Relaxed structures from a DFT study of the reaction O-H* + MoF6 → O-MoF5* + HF (first ligand exchange) on hydroxylated monoclinic HfO2(-111), with 2.3 terminal OH and 2.3 bridging OH per nm²

They can include metastable forms and reference structures, such as a clean host or a free molecule. Learned potentials proposed many of the starting structures, and made any amorphous part.

A slab (F6H12Hf36MoO78), relaxed in r2SCAN+rVV10 with the first 45 atoms held:
133
Lattice="11.8704 0 0 -4.9449 11.0328 0 0 0 27.5" pbc="T T F"
H 5.751 0.775 6.004
H 0.148 4.439 6
H 6.411 8.122 6.001
O 6.536 0.742 6.556
O 0.933 4.409 6.553
O 7.196 8.091 6.554
H 7.313 2.317 6.789
H 1.708 5.995 6.787
H -3.897 9.674 6.787
O 7.827 3.063 7.194
O 2.221 6.74 7.193
O -3.384 10.418 7.194
O 10.59 0.437 7.717
O 4.985 4.115 7.717
O -0.62 7.793 7.717
O 4.18 0.523 7.891
O -1.425 4.201 7.891
O 4.84 7.878 7.891
O 1.743 1.992 8.309
Hf 9.5 2.307 8.263
O 8.008 5.67 8.308
Hf 3.895 5.984 8.263
O 2.403 9.348 8.307
Hf -1.71 9.662 8.263
Hf 6.26 0.164 8.485
O 8.253 0.694 8.528
Hf 3.756 2.563 8.468
Hf 0.655 3.841 8.484
O 2.648 4.372 8.528
Hf -1.849 6.241 8.467
Hf 6.92 7.519 8.484
O -2.957 8.05 8.527
Hf 4.416 9.918 8.467
Hf 0.508 0.409 8.787
Hf 6.774 4.087 8.787
Hf 1.168 7.764 8.787
O 5.817 2.115 9.188
O 0.213 5.793 9.187
O 6.478 9.47 9.187
O -0.555 2.245 9.378
O 5.71 5.923 9.378
O 0.105 9.6 9.378
O 8.502 3.201 9.728
O 2.897 6.879 9.728
O -2.708 10.556 9.728
O 3.71 2.791 10.434
O -1.898 6.476 10.428
O 4.373 10.142 10.43
O 6.616 0.165 10.8
O 1.017 3.813 10.796
O 7.297 7.536 10.792
O 6.467 3.982 10.947
O 0.856 7.666 10.942
O 0.208 0.294 10.96
Hf 5.491 1.986 11.288
Hf -0.115 5.656 11.296
Hf 6.164 9.329 11.281
O -1.391 4.08 11.52
Hf 5.998 5.985 11.533
O 4.87 7.765 11.519
O 4.213 0.417 11.569
Hf -0.283 2.289 11.588
Hf 0.39 9.651 11.581
O 9.624 1.664 11.705
Hf 8.52 3.51 11.729
O 4.045 5.352 11.736
Hf 2.899 7.173 11.745
O -1.574 9.045 11.726
Hf -2.691 10.853 11.768
Hf 8.359 0.106 11.986
Hf 2.746 3.806 11.987
Hf -2.813 7.473 12.003
O 8.034 5.504 12.321
O 2.417 9.153 12.329
O 1.774 1.791 12.365
O 7.232 1.959 12.542
O 1.626 5.637 12.484
O -3.982 9.322 12.581
O 4.51 2.903 12.864
O -1.077 6.581 12.858
O 5.165 10.224 12.852
O 6.062 6.447 13.546
O -0.273 2.645 13.607
O 0.404 10.033 13.622
O 8.894 3.549 13.805
O 3.233 7.208 13.896
O -2.318 10.87 13.984
O 2.409 3.718 14.081
O -3.071 7.434 14.109
O 3.061 11.022 14.079
Hf 7.758 5.395 14.428
Hf 1.459 1.731 14.465
Hf 2.145 9.044 14.463
Hf 7.704 2.027 14.716
O 6.511 3.845 14.665
O 0.224 0.119 14.773
Hf 4.51 3.298 14.792
Hf 1.994 5.649 14.822
O 0.88 7.471 14.812
Hf -3.626 9.352 14.801
Hf 5.147 10.525 14.787
Hf -1.079 6.795 14.889
O -0.004 5.038 14.95
Hf 5.002 7.139 15.067
O 6.359 8.763 15.078
O 9.725 1.431 15.19
O 5.752 1.54 15.154
Hf -1.384 3.439 15.185
Hf -0.507 11.027 15.17
O 4.106 5.252 15.324
O 3.269 1.781 15.488
O 9.478 5.318 15.496
O 3.933 8.97 15.542
O -1.447 8.992 15.677
O 6.624 6.188 16.1
O 1.216 10.032 16.051
O 0.395 2.598 16.155
O 8.547 3.029 16.421
F -3.363 7.901 16.625
H 0.911 3.234 16.67
H 7.186 6.747 16.656
H 8.111 3.775 16.847
O 1.964 5.661 16.805
O -3.36 10.127 16.892
F -1.022 7.058 17.025
H 1.167 9.71 16.957
F -1.004 10.855 17.17
H -3.271 11.028 17.232
H 1.191 5.975 17.284
Mo -1.875 8.917 17.565
F -0.145 8.89 18.221
F -2.487 7.705 18.803
F -2.217 10.032 19.014

A slab (F6H12Hf36MoO78), relaxed in r2SCAN+rVV10 with the first 45 atoms held:
133
Lattice="11.8704 0 0 -4.9449 11.0328 0 0 0 27.5" pbc="T T F"
H 5.751 0.775 6.004
H 0.148 4.439 6
H 6.411 8.122 6.001
O 6.536 0.742 6.556
O 0.933 4.409 6.553
O 7.196 8.091 6.554
H 7.313 2.317 6.789
H 1.708 5.995 6.787
H -3.897 9.674 6.787
O 7.827 3.063 7.194
O 2.221 6.74 7.193
O -3.384 10.418 7.194
O 10.59 0.437 7.717
O 4.985 4.115 7.717
O -0.62 7.793 7.717
O 4.18 0.523 7.891
O -1.425 4.201 7.891
O 4.84 7.878 7.891
O 1.743 1.992 8.309
Hf 9.5 2.307 8.263
O 8.008 5.67 8.308
Hf 3.895 5.984 8.263
O 2.403 9.348 8.307
Hf -1.71 9.662 8.263
Hf 6.26 0.164 8.485
O 8.253 0.694 8.528
Hf 3.756 2.563 8.468
Hf 0.655 3.841 8.484
O 2.648 4.372 8.528
Hf -1.849 6.241 8.467
Hf 6.92 7.519 8.484
O -2.957 8.05 8.527
Hf 4.416 9.918 8.467
Hf 0.508 0.409 8.787
Hf 6.774 4.087 8.787
Hf 1.168 7.764 8.787
O 5.817 2.115 9.188
O 0.213 5.793 9.187
O 6.478 9.47 9.187
O -0.555 2.245 9.378
O 5.71 5.923 9.378
O 0.105 9.6 9.378
O 8.502 3.201 9.728
O 2.897 6.879 9.728
O -2.708 10.556 9.728
O 3.698 2.772 10.427
O -1.911 6.453 10.437
O 4.374 10.134 10.432
O 6.604 0.141 10.788
O 1.009 3.82 10.781
O 7.296 7.522 10.808
O 6.474 3.992 10.938
O 0.86 7.665 10.941
O 0.21 0.284 10.953
Hf 5.488 1.98 11.289
Hf -0.124 5.66 11.303
Hf 6.16 9.329 11.297
Hf -0.266 2.276 11.534
Hf 6.002 5.977 11.54
O 4.219 0.413 11.627
O -1.386 4.078 11.58
O 4.877 7.773 11.556
Hf 0.385 9.636 11.584
O 9.639 1.663 11.69
Hf 8.514 3.489 11.746
O 4.034 5.375 11.695
Hf 2.899 7.184 11.744
O -1.597 9.031 11.683
Hf -2.69 10.834 11.762
Hf 8.357 0.114 11.971
Hf 2.753 3.822 11.965
Hf -2.817 7.458 12.029
O 1.791 1.782 12.343
O 2.421 9.166 12.344
O 8.036 5.471 12.375
O 7.232 1.947 12.472
O 1.63 5.643 12.48
O -3.985 9.307 12.596
O 4.537 3.017 12.818
O -1.064 6.621 12.868
O 5.185 10.268 12.87
O -0.254 2.587 13.552
O 6.046 6.386 13.565
O 0.33 9.86 13.624
O 8.826 3.47 13.882
O 3.218 7.213 13.901
O -2.35 10.852 13.982
O 8.043 0.011 14.067
O 2.406 3.7 14.052
O -3.084 7.397 14.145
Hf 1.498 1.705 14.451
Hf 7.737 5.349 14.489
Hf 2.111 9.037 14.479
O 5.616 1.452 14.718
O 0.206 0.143 14.805
Hf 7.609 1.938 14.79
Hf 4.492 3.278 14.769
O -0.001 5.038 14.809
Hf 2.007 5.633 14.809
Hf -3.651 9.337 14.821
Hf 5.131 10.584 14.816
O 6.517 3.793 14.882
Hf -1.089 6.775 14.918
O 0.894 7.442 14.926
Hf -1.267 3.425 15.033
Hf 4.992 7.153 15.056
O 6.321 8.795 15.05
Hf -0.542 10.98 15.139
O 4.088 5.261 15.312
O 9.688 1.553 15.422
O 3.264 1.779 15.502
O 9.488 5.21 15.527
O 3.925 9.01 15.533
O -1.467 8.957 15.678
O 1.218 10.105 16.021
O 0.452 2.661 16.1
O 6.599 6.231 16.104
H 0.982 3.353 16.538
F -3.403 7.914 16.635
H 1.685 10.769 16.569
O 7.316 1.492 16.734
H 7.154 6.762 16.692
O 1.859 5.33 16.774
O -3.364 10.141 16.874
F -1.072 7.014 17.032
F -1.021 10.852 17.146
H 1.687 0.012 17.198
H 8.059 1.519 17.342
H 1.117 5.667 17.286
Mo -1.881 8.918 17.573
F -0.181 8.87 18.219
F -2.519 7.721 18.811
F -2.24 10.051 19.003

A slab (F6H12Hf36MoO78), relaxed in r2SCAN+rVV10 with the first 45 atoms held:
133
Lattice="11.8704 0 0 -4.9449 11.0328 0 0 0 27.5" pbc="T T F"
H 5.751 0.775 6.004
H 0.148 4.439 6
H 6.411 8.122 6.001
O 6.536 0.742 6.556
O 0.933 4.409 6.553
O 7.196 8.091 6.554
H 7.313 2.317 6.789
H 1.708 5.995 6.787
H -3.897 9.674 6.787
O 7.827 3.063 7.194
O 2.221 6.74 7.193
O -3.384 10.418 7.194
O 10.59 0.437 7.717
O 4.985 4.115 7.717
O -0.62 7.793 7.717
O 4.18 0.523 7.891
O -1.425 4.201 7.891
O 4.84 7.878 7.891
O 1.743 1.992 8.309
Hf 9.5 2.307 8.263
O 8.008 5.67 8.308
Hf 3.895 5.984 8.263
O 2.403 9.348 8.307
Hf -1.71 9.662 8.263
Hf 6.26 0.164 8.485
O 8.253 0.694 8.528
Hf 3.756 2.563 8.468
Hf 0.655 3.841 8.484
O 2.648 4.372 8.528
Hf -1.849 6.241 8.467
Hf 6.92 7.519 8.484
O -2.957 8.05 8.527
Hf 4.416 9.918 8.467
Hf 0.508 0.409 8.787
Hf 6.774 4.087 8.787
Hf 1.168 7.764 8.787
O 5.817 2.115 9.188
O 0.213 5.793 9.187
O 6.478 9.47 9.187
O -0.555 2.245 9.378
O 5.71 5.923 9.378
O 0.105 9.6 9.378
O 8.502 3.201 9.728
O 2.897 6.879 9.728
O -2.708 10.556 9.728
O 3.698 2.76 10.426
O -1.911 6.457 10.438
O 4.37 10.13 10.433
O 6.605 0.138 10.792
O 1.009 3.821 10.781
O 7.294 7.519 10.807
O 0.21 0.286 10.949
O 6.478 3.99 10.937
O 0.859 7.664 10.942
Hf 5.495 1.979 11.289
Hf -0.125 5.662 11.309
Hf 6.155 9.329 11.292
Hf -0.262 2.276 11.539
Hf 6.002 5.972 11.538
O 4.223 0.413 11.63
O -1.386 4.081 11.58
O 4.879 7.772 11.564
Hf 0.381 9.633 11.594
O 9.638 1.663 11.691
Hf 8.517 3.487 11.749
O 4.031 5.373 11.68
Hf 2.9 7.184 11.746
O -1.6 9.032 11.687
Hf -2.685 10.847 11.754
Hf 8.357 0.114 11.977
Hf 2.758 3.817 11.956
Hf -2.815 7.448 12.029
O 1.789 1.783 12.351
O 8.041 5.472 12.374
O 2.412 9.164 12.355
O 7.233 1.946 12.479
O 1.632 5.642 12.482
O -3.979 9.308 12.572
O 4.556 3.026 12.815
O -1.07 6.634 12.871
O 5.184 10.271 12.867
O -0.259 2.588 13.55
O 6.03 6.34 13.563
O 0.309 9.843 13.642
O 8.814 3.478 13.89
O 3.226 7.202 13.894
O 2.43 3.706 14.029
O -2.339 10.856 13.981
O 8.037 0.006 14.07
O -3.119 7.378 14.178
Hf 1.486 1.72 14.484
Hf 7.74 5.344 14.493
Hf 2.107 9.035 14.486
O 5.604 1.445 14.728
Hf -3.641 9.352 14.74
O 0.21 0.141 14.784
Hf 7.604 1.935 14.798
Hf 4.494 3.284 14.767
O 0.001 5.034 14.764
Hf 1.995 5.614 14.795
Hf 5.134 10.583 14.816
O 6.513 3.795 14.924
Hf -1.082 6.772 14.939
O 0.919 7.429 14.941
Hf -1.259 3.426 15.043
Hf 4.998 7.161 15.046
O 6.327 8.79 15.016
Hf -0.56 10.973 15.162
O 9.681 1.547 15.412
O 4.078 5.286 15.384
O 3.275 1.795 15.495
O 3.923 9.009 15.536
O 9.489 5.214 15.557
O -1.574 8.847 15.692
O 1.193 10.118 16.026
O 0.436 2.682 16.079
O 6.637 6.29 16.095
H 0.954 3.43 16.491
H 7.198 6.889 16.625
H 1.673 10.773 16.575
O 7.32 1.473 16.74
O 1.744 4.941 16.687
F -3.515 9.809 16.764
F -0.872 6.955 17.011
F -1.259 10.791 17.104
H 8.071 1.486 17.339
H 2.489 4.928 17.293
O -3.268 7.551 17.401
Mo -1.82 8.799 17.651
H -2.992 6.722 17.821
F -0.057 8.983 18.078
F -2.51 9.893 18.94
F -1.684 7.66 19.148

A slab (F6H12Hf36MoO78), relaxed in r2SCAN+rVV10 with the first 45 atoms held:
133
Lattice="11.8704 0 0 -4.9449 11.0328 0 0 0 27.5" pbc="T T F"
H 5.751 0.775 6.004
H 0.148 4.439 6
H 6.411 8.122 6.001
O 6.536 0.742 6.556
O 0.933 4.409 6.553
O 7.196 8.091 6.554
H 7.313 2.317 6.789
H 1.708 5.995 6.787
H -3.897 9.674 6.787
O 7.827 3.063 7.194
O 2.221 6.74 7.193
O -3.384 10.418 7.194
O 10.59 0.437 7.717
O 4.985 4.115 7.717
O -0.62 7.793 7.717
O 4.18 0.523 7.891
O -1.425 4.201 7.891
O 4.84 7.878 7.891
O 1.743 1.992 8.309
Hf 9.5 2.307 8.263
O 8.008 5.67 8.308
Hf 3.895 5.984 8.263
O 2.403 9.348 8.307
Hf -1.71 9.662 8.263
Hf 6.26 0.164 8.485
O 8.253 0.694 8.528
Hf 3.756 2.563 8.468
Hf 0.655 3.841 8.484
O 2.648 4.372 8.528
Hf -1.849 6.241 8.467
Hf 6.92 7.519 8.484
O -2.957 8.05 8.527
Hf 4.416 9.918 8.467
Hf 0.508 0.409 8.787
Hf 6.774 4.087 8.787
Hf 1.168 7.764 8.787
O 5.817 2.116 9.188
O 0.213 5.793 9.187
O 6.478 9.47 9.187
O -0.556 2.245 9.378
O 5.71 5.923 9.378
O 0.104 9.6 9.378
O 8.502 3.201 9.728
O 2.897 6.879 9.728
O -2.708 10.556 9.728
O 3.699 2.768 10.433
O -1.903 6.444 10.432
O 4.358 10.119 10.438
O 6.617 0.142 10.793
O 1.01 3.827 10.782
O 7.27 7.518 10.802
O 0.208 0.298 10.941
O 6.467 3.978 10.942
O 0.862 7.653 10.938
Hf 5.498 1.981 11.296
Hf -0.108 5.651 11.294
Hf 6.134 9.341 11.308
Hf -0.268 2.279 11.543
Hf 0.39 9.63 11.548
O 4.228 0.414 11.603
O -1.382 4.091 11.6
Hf 5.993 5.964 11.575
O 4.88 7.767 11.614
O 9.63 1.675 11.678
Hf 8.512 3.489 11.745
O 4.024 5.359 11.685
O -1.594 9.037 11.666
Hf -2.687 10.867 11.737
Hf 2.908 7.168 11.762
Hf 8.369 0.113 12
Hf 2.758 3.799 11.982
Hf -2.842 7.465 11.971
O 1.775 1.802 12.345
O 8.036 5.471 12.333
O 2.415 9.142 12.364
O 7.239 1.947 12.501
O 1.63 5.628 12.502
O -3.969 9.318 12.526
O 4.545 2.998 12.846
O -1.055 6.678 12.845
O 5.201 10.338 12.87
O -0.268 2.571 13.565
O 5.995 6.24 13.615
O 0.331 9.86 13.588
O 8.816 3.519 13.906
O 3.208 7.18 13.943
O -2.379 10.884 13.893
O 2.43 3.668 14.081
O -3.174 7.34 14.069
O 3.07 11.016 14.085
Hf 1.476 1.7 14.494
Hf 7.748 5.333 14.473
Hf 2.113 9.023 14.501
O 5.583 1.373 14.742
O -0.011 5.075 14.742
Hf -3.636 9.319 14.676
Hf 7.588 1.915 14.802
Hf 4.495 3.212 14.81
Hf 1.992 5.604 14.818
Hf -1.118 6.878 14.81
O 6.285 8.74 14.783
O 0.251 0.111 14.878
Hf 5.137 10.574 14.873
Hf -1.256 3.469 15.036
O 6.509 3.738 14.952
O 0.882 7.449 15.011
Hf 5.015 7.16 15.147
Hf -0.606 10.827 15.057
O 9.663 1.577 15.391
O 4.061 5.233 15.43
O -1.674 8.923 15.482
O 3.885 9.018 15.507
O 3.257 1.659 15.571
O -2.341 5.334 15.565
O 6.748 6.256 16.041
O 0.423 2.704 16.087
O 1.06 10.054 16.1
H 0.934 3.447 16.506
H 1.58 10.796 16.508
O 7.305 1.317 16.723
O 1.689 5.011 16.735
H 7.047 6.415 16.946
O -3.944 9.207 16.928
F 5.781 10.265 17.058
H -3.115 8.808 17.238
H 8.076 1.278 17.296
H 2.455 4.987 17.314
F 5.353 7.94 17.33
Mo 6.551 9.077 18.382
F 7.446 7.379 18.459
F 5.937 10.537 19.325
F -3.83 9.49 19.384
F 5.628 8.23 19.722

A slab (F5H11Hf36MoO78), relaxed in r2SCAN+rVV10 with the first 45 atoms held:
131
Lattice="11.8704 0 0 -4.9449 11.0328 0 0 0 27.5" pbc="T T F"
H 5.751 0.775 6.004
H 0.148 4.439 6
H 6.411 8.122 6.001
O 6.536 0.742 6.556
O 0.933 4.409 6.553
O 7.196 8.091 6.554
H 7.313 2.317 6.789
H 1.708 5.995 6.787
H -3.897 9.674 6.787
O 7.827 3.063 7.194
O 2.221 6.74 7.193
O -3.384 10.418 7.194
O 10.59 0.437 7.717
O 4.985 4.115 7.717
O -0.62 7.793 7.717
O 4.18 0.523 7.891
O -1.425 4.201 7.891
O 4.84 7.878 7.891
O 1.743 1.992 8.309
Hf 9.5 2.307 8.263
O 8.008 5.67 8.308
Hf 3.895 5.984 8.263
O 2.403 9.348 8.307
Hf -1.71 9.662 8.263
Hf 6.26 0.164 8.485
O 8.253 0.694 8.528
Hf 3.756 2.563 8.468
Hf 0.655 3.841 8.484
O 2.648 4.372 8.528
Hf -1.849 6.241 8.467
Hf 6.92 7.519 8.484
O -2.957 8.05 8.527
Hf 4.416 9.918 8.467
Hf 0.508 0.409 8.787
Hf 6.774 4.087 8.787
Hf 1.168 7.764 8.787
O 5.817 2.115 9.188
O 0.213 5.793 9.187
O 6.478 9.47 9.187
O -0.555 2.245 9.378
O 5.71 5.923 9.378
O 0.105 9.6 9.378
O 8.502 3.201 9.728
O 2.897 6.879 9.728
O -2.708 10.556 9.728
O 3.697 2.758 10.426
O -1.915 6.443 10.44
O 4.361 10.112 10.435
O 6.601 0.134 10.792
O 1.004 3.822 10.779
O 7.29 7.514 10.814
O 0.209 0.283 10.948
O 6.481 3.991 10.94
O 0.86 7.663 10.942
Hf 5.495 1.977 11.289
Hf -0.123 5.658 11.307
Hf 6.15 9.329 11.294
Hf -0.268 2.272 11.536
Hf 6.004 5.967 11.545
O 4.226 0.414 11.632
O -1.38 4.077 11.615
O 4.882 7.775 11.608
Hf 0.376 9.63 11.603
O 9.624 1.668 11.655
O 4.027 5.373 11.669
Hf 2.898 7.18 11.744
O -1.602 9.032 11.677
Hf 8.514 3.484 11.751
Hf -2.684 10.856 11.753
Hf 8.355 0.12 11.976
Hf 2.755 3.811 11.954
Hf -2.802 7.44 12.032
O 1.775 1.798 12.337
O 8.05 5.472 12.39
O 2.407 9.159 12.362
O 7.229 1.941 12.477
O 1.634 5.637 12.484
O -3.976 9.297 12.567
O 4.553 3.031 12.817
O -1.053 6.639 12.862
O 5.208 10.345 12.854
O -0.296 2.483 13.567
O 6.007 6.258 13.576
O 0.284 9.818 13.661
O 8.798 3.45 13.893
O 3.204 7.189 13.905
O -2.385 10.893 13.927
O 2.414 3.685 14.032
O 3.082 11.024 14.071
O -3.062 7.367 14.193
Hf 1.474 1.694 14.486
Hf 7.738 5.325 14.509
Hf 2.087 9.018 14.491
O 5.598 1.449 14.715
O -0.012 4.991 14.723
Hf -3.692 9.336 14.701
Hf 7.588 1.919 14.817
Hf 4.491 3.271 14.771
Hf 1.997 5.593 14.788
O 6.251 8.756 14.792
Hf 5.112 10.56 14.816
Hf -1.07 6.689 14.941
O 0.231 0.092 15.013
O 6.509 3.788 14.959
Hf 4.987 7.145 15.035
O 0.892 7.401 14.972
Hf -1.281 3.371 15.053
Hf -0.581 10.99 15.187
O 9.662 1.526 15.434
O 4.056 5.264 15.39
O 3.254 1.784 15.506
O 9.498 5.158 15.56
O 3.913 9 15.551
O -1.82 9.283 15.799
O 1.188 10.066 16.024
O 0.431 2.681 16.083
O 6.652 6.32 16.097
H 0.939 3.436 16.49
H 7.179 6.944 16.623
H 1.633 10.697 16.624
O 1.697 4.964 16.688
F 8.008 8.561 16.694
O 7.297 1.462 16.751
F -1.163 7.216 16.912
F -0.845 10.944 17.23
H 2.424 4.958 17.315
H 8.029 1.492 17.37
Mo -2.028 9.138 17.704
O -3.008 10.35 18.272
F -2.747 7.808 18.759
F -0.549 9.058 18.773

A slab (F5H11Hf36MoO78), relaxed in r2SCAN+rVV10 with the first 45 atoms held:
131
Lattice="11.8704 0 0 -4.9449 11.0328 0 0 0 27.5" pbc="T T F"
H 5.751 0.775 6.004
H 0.148 4.439 6
H 6.411 8.122 6.001
O 6.536 0.742 6.556
O 0.933 4.409 6.553
O 7.196 8.091 6.554
H 7.313 2.317 6.789
H 1.708 5.995 6.787
H -3.897 9.674 6.787
O 7.827 3.063 7.194
O 2.221 6.74 7.193
O -3.384 10.418 7.194
O 10.59 0.437 7.717
O 4.985 4.115 7.717
O -0.62 7.793 7.717
O 4.18 0.523 7.891
O -1.425 4.201 7.891
O 4.84 7.878 7.891
O 1.743 1.992 8.309
Hf 9.5 2.307 8.263
O 8.008 5.67 8.308
Hf 3.895 5.984 8.263
O 2.403 9.348 8.307
Hf -1.71 9.662 8.263
Hf 6.26 0.164 8.485
O 8.253 0.694 8.528
Hf 3.756 2.563 8.468
Hf 0.655 3.841 8.484
O 2.648 4.372 8.528
Hf -1.849 6.241 8.467
Hf 6.92 7.519 8.484
O -2.957 8.05 8.527
Hf 4.416 9.918 8.467
Hf 0.508 0.409 8.787
Hf 6.774 4.087 8.787
Hf 1.168 7.764 8.787
O 5.817 2.115 9.188
O 0.213 5.793 9.187
O 6.478 9.47 9.187
O -0.555 2.245 9.378
O 5.71 5.923 9.378
O 0.105 9.6 9.378
O 8.502 3.201 9.728
O 2.897 6.879 9.728
O -2.708 10.556 9.728
O 3.711 2.786 10.436
O -1.902 6.467 10.426
O 4.363 10.13 10.433
O 6.616 0.166 10.807
O 1.016 3.811 10.796
O 7.293 7.53 10.796
O 0.856 7.665 10.944
O 0.208 0.295 10.957
O 6.472 3.98 10.95
Hf 5.495 1.987 11.29
Hf -0.109 5.652 11.293
Hf 6.154 9.329 11.277
O -1.385 4.077 11.539
Hf 5.999 5.978 11.54
O 4.218 0.418 11.562
Hf -0.283 2.285 11.592
O 4.872 7.768 11.553
Hf 0.385 9.651 11.598
O 9.613 1.67 11.687
Hf 8.523 3.508 11.733
O 4.039 5.348 11.721
Hf 2.897 7.169 11.745
O -1.578 9.044 11.73
Hf -2.684 10.872 11.759
Hf 8.358 0.111 11.992
Hf 2.746 3.797 11.992
Hf -2.801 7.455 12.001
O 8.042 5.503 12.333
O 2.407 9.151 12.338
O 1.762 1.804 12.363
O 1.631 5.628 12.484
O 7.231 1.96 12.556
O -3.978 9.313 12.559
O -1.081 6.573 12.839
O 5.189 10.289 12.842
O 4.52 2.905 12.874
O -0.294 2.57 13.625
O 6.038 6.356 13.555
O 0.37 10.023 13.652
O 8.885 3.548 13.817
O 3.233 7.201 13.899
O -2.357 10.91 13.924
O 2.405 3.7 14.088
O -3.046 7.409 14.145
O 3.048 11.005 14.083
Hf 7.76 5.384 14.446
Hf 1.447 1.714 14.492
Hf 2.129 9.033 14.467
Hf 7.694 2.018 14.728
O 6.515 3.839 14.727
O 0.865 7.449 14.745
Hf -3.661 9.348 14.691
Hf 4.513 3.285 14.807
Hf 2.002 5.637 14.808
Hf 5.131 10.504 14.793
O -0.011 5 14.895
Hf -1.057 6.721 14.889
O 6.297 8.73 14.852
O 0.248 0.081 14.993
Hf 4.997 7.131 15.06
O 9.71 1.415 15.183
O 5.752 1.531 15.192
Hf -1.4 3.403 15.21
Hf -0.542 11.032 15.22
O 4.1 5.234 15.339
O 3.26 1.772 15.503
O 9.478 5.29 15.545
O 3.919 8.971 15.563
O -1.778 9.312 15.797
O 6.671 6.27 16.1
O 1.153 9.943 16.054
O 0.38 2.618 16.158
O 8.558 2.996 16.441
H 7.206 6.897 16.612
H 0.893 3.198 16.735
F -3.765 8.497 16.688
O 1.929 5.724 16.781
H 8.13 3.742 16.876
F -0.944 7.254 16.882
H 1.259 9.853 17.004
H 1.171 6.079 17.256
F -0.806 10.923 17.279
Mo -1.968 9.107 17.695
O -2.965 10.279 18.314
F -2.623 7.716 18.712
F -0.47 9.028 18.763

A slab (F5H11Hf36MoO78), relaxed in r2SCAN+rVV10 with the first 45 atoms held:
131
Lattice="11.8704 0 0 -4.9449 11.0328 0 0 0 27.5" pbc="T T F"
H 5.751 0.775 6.004
H 0.148 4.439 6
H 6.411 8.122 6.001
O 6.536 0.742 6.556
O 0.933 4.409 6.553
O 7.196 8.091 6.554
H 7.313 2.317 6.789
H 1.708 5.995 6.787
H -3.897 9.674 6.787
O 7.827 3.063 7.194
O 2.221 6.74 7.193
O -3.384 10.418 7.194
O 10.59 0.437 7.717
O 4.985 4.115 7.717
O -0.62 7.793 7.717
O 4.18 0.523 7.891
O -1.425 4.201 7.891
O 4.84 7.878 7.891
O 1.743 1.992 8.309
Hf 9.5 2.307 8.263
O 8.008 5.67 8.308
Hf 3.895 5.984 8.263
O 2.403 9.348 8.307
Hf -1.71 9.662 8.263
Hf 6.26 0.164 8.485
O 8.253 0.694 8.528
Hf 3.756 2.563 8.468
Hf 0.655 3.841 8.484
O 2.648 4.372 8.528
Hf -1.849 6.241 8.467
Hf 6.92 7.519 8.484
O -2.957 8.05 8.527
Hf 4.416 9.918 8.467
Hf 0.508 0.409 8.787
Hf 6.774 4.087 8.787
Hf 1.168 7.764 8.787
O 5.817 2.116 9.188
O 0.213 5.793 9.187
O 6.478 9.47 9.187
O -0.556 2.245 9.378
O 5.71 5.923 9.378
O 0.104 9.6 9.378
O 8.502 3.201 9.728
O 2.897 6.879 9.728
O -2.708 10.556 9.728
O 3.703 2.786 10.431
O -1.894 6.463 10.439
O 4.366 10.136 10.426
O 6.616 0.149 10.77
O 1.011 3.855 10.797
O 7.288 7.495 10.801
O 0.201 0.309 10.944
O 6.468 3.982 10.942
O 0.869 7.648 10.949
Hf 5.494 1.977 11.288
Hf -0.131 5.67 11.319
Hf 6.161 9.334 11.29
Hf 5.999 5.96 11.548
Hf 0.395 9.637 11.541
O 4.218 0.417 11.57
Hf -0.269 2.307 11.572
O -1.396 4.085 11.557
O 4.881 7.769 11.573
O 9.647 1.681 11.729
O 4.009 5.367 11.688
Hf 2.913 7.186 11.741
O -1.568 9.026 11.714
Hf -2.7 10.854 11.739
Hf 8.515 3.488 11.764
Hf 8.359 0.121 11.972
Hf 2.756 3.797 11.976
Hf -2.823 7.455 12.012
O 1.762 1.815 12.316
O 2.439 9.159 12.336
O 8.039 5.461 12.362
O 7.229 1.943 12.485
O -3.965 9.31 12.49
O 1.625 5.628 12.573
O 4.533 2.995 12.845
O 5.184 10.323 12.832
O -1.064 6.565 12.915
O 0.415 9.986 13.547
O -0.198 2.761 13.623
O 5.986 6.244 13.572
O 8.805 3.469 13.939
O 3.26 7.231 13.901
O -2.381 10.924 13.879
O 2.426 3.689 14.102
O -3.186 7.38 14.093
O 3.095 11.027 14.073
Hf 1.509 1.688 14.458
Hf 7.755 5.357 14.483
Hf 2.133 9.063 14.48
O 5.61 1.419 14.728
Hf 2.096 5.664 14.725
O 0.877 7.462 14.69
O 6.254 8.755 14.745
O 0.223 0.093 14.821
Hf 7.589 1.93 14.808
Hf 4.511 3.22 14.805
Hf -3.63 9.324 14.762
Hf 5.144 10.56 14.789
Hf -1.141 7.044 14.939
O 6.508 3.79 14.993
Hf -0.586 10.872 15.018
Hf 5.041 7.171 15.066
Hf -1.292 3.398 15.209
O -2.27 5.332 15.335
O -1.561 9.019 15.334
O 9.673 1.551 15.414
O 4.042 5.243 15.363
O 3.281 1.673 15.558
O 3.921 9.022 15.562
O 0.24 5.091 15.658
O 0.464 2.424 16.048
O 6.727 6.398 16.086
O 1.072 10.054 16.069
H 7.237 7.149 16.492
H 1.592 10.768 16.521
O 7.305 1.347 16.725
F 2.051 6.205 16.741
O -3.879 8.741 16.693
H 0.744 2.531 16.962
F -0.843 6.989 16.999
F -1.222 3.893 17.235
H 8.044 1.365 17.339
H -3.108 8.679 17.265
Mo 0.32 5.35 17.666
O 1.283 4.049 18.081
F 1.043 6.63 18.776
F -0.927 5.334 19.02
